Relaxed point defects in Sc6N5 (C2/m)

Each is one defect in a periodic cell, named by the atoms that it adds and removes. Nearby atoms may have rearranged, and its site needn't be the most stable one. Unless it was free, the lattice is the bulk crystal's, which may come from another functional.

One interstitial F atom (FN30Sc36), relaxed in r2SCAN with the lattice free:
67
Lattice="0 9.5704 0 -8.3018 -4.7852 -0.0049 -0.9451 4.7852 10.4182" pbc="T T T"
N -5.539 3.197 0.005
N -8.291 4.784 0.005
N -5.539 6.372 0.005
Sc -7.439 -3.093 1.25
Sc -7.297 -0.001 1.234
Sc -1.767 -0.001 1.235
Sc -7.439 3.092 1.25
Sc -4.5 4.784 1.214
Sc -4.654 -1.663 1.271
Sc -4.654 1.662 1.271
Sc -1.89 3.117 1.276
Sc -1.89 6.452 1.276
N -6.462 -1.611 2.595
N -6.462 1.609 2.595
N -0.915 1.589 2.6
N -3.706 3.194 2.596
F -6.462 4.784 2.595
N -3.706 6.374 2.596
N -0.915 7.979 2.6
Sc -8.269 -1.663 3.92
Sc -8.269 1.662 3.92
Sc -2.732 1.667 3.92
Sc -5.485 3.092 3.941
Sc -5.485 6.477 3.941
Sc -2.732 7.902 3.92
Sc -5.626 -0.001 3.957
Sc -8.423 4.784 3.977
Sc -2.854 4.784 3.961
N -7.389 -0.001 5.199
N -4.621 1.592 5.199
N -7.384 3.197 5.186
N -1.855 3.19 5.203
N -4.633 4.784 5.186
N -7.384 6.372 5.186
N -1.855 6.379 5.203
N -4.621 7.977 5.199
N -1.857 9.569 5.202
Sc -6.389 4.784 6.446
Sc -0.854 4.784 6.448
Sc -3.621 9.569 6.445
Sc -6.515 1.664 6.484
Sc -3.744 3.12 6.486
Sc -3.744 6.449 6.486
Sc -6.515 7.905 6.484
Sc -0.98 7.901 6.489
Sc -0.98 11.238 6.489
N -8.317 1.598 7.803
N -5.551 3.186 7.806
N -5.551 6.383 7.806
N -8.317 7.971 7.803
N -2.783 7.971 7.807
N -2.783 11.168 7.807
Sc -7.353 3.119 9.125
Sc -7.353 6.449 9.125
Sc -1.823 6.449 9.128
Sc -4.587 7.901 9.125
Sc -4.587 11.238 9.125
Sc -1.823 12.69 9.128
Sc -4.712 4.784 9.166
Sc -7.48 9.569 9.164
Sc -1.946 9.569 9.169
N -3.711 3.19 10.411
N -6.479 4.784 10.41
N -3.711 6.379 10.411
N -0.946 7.977 10.415
N -3.71 9.569 10.412
N -0.946 11.162 10.415
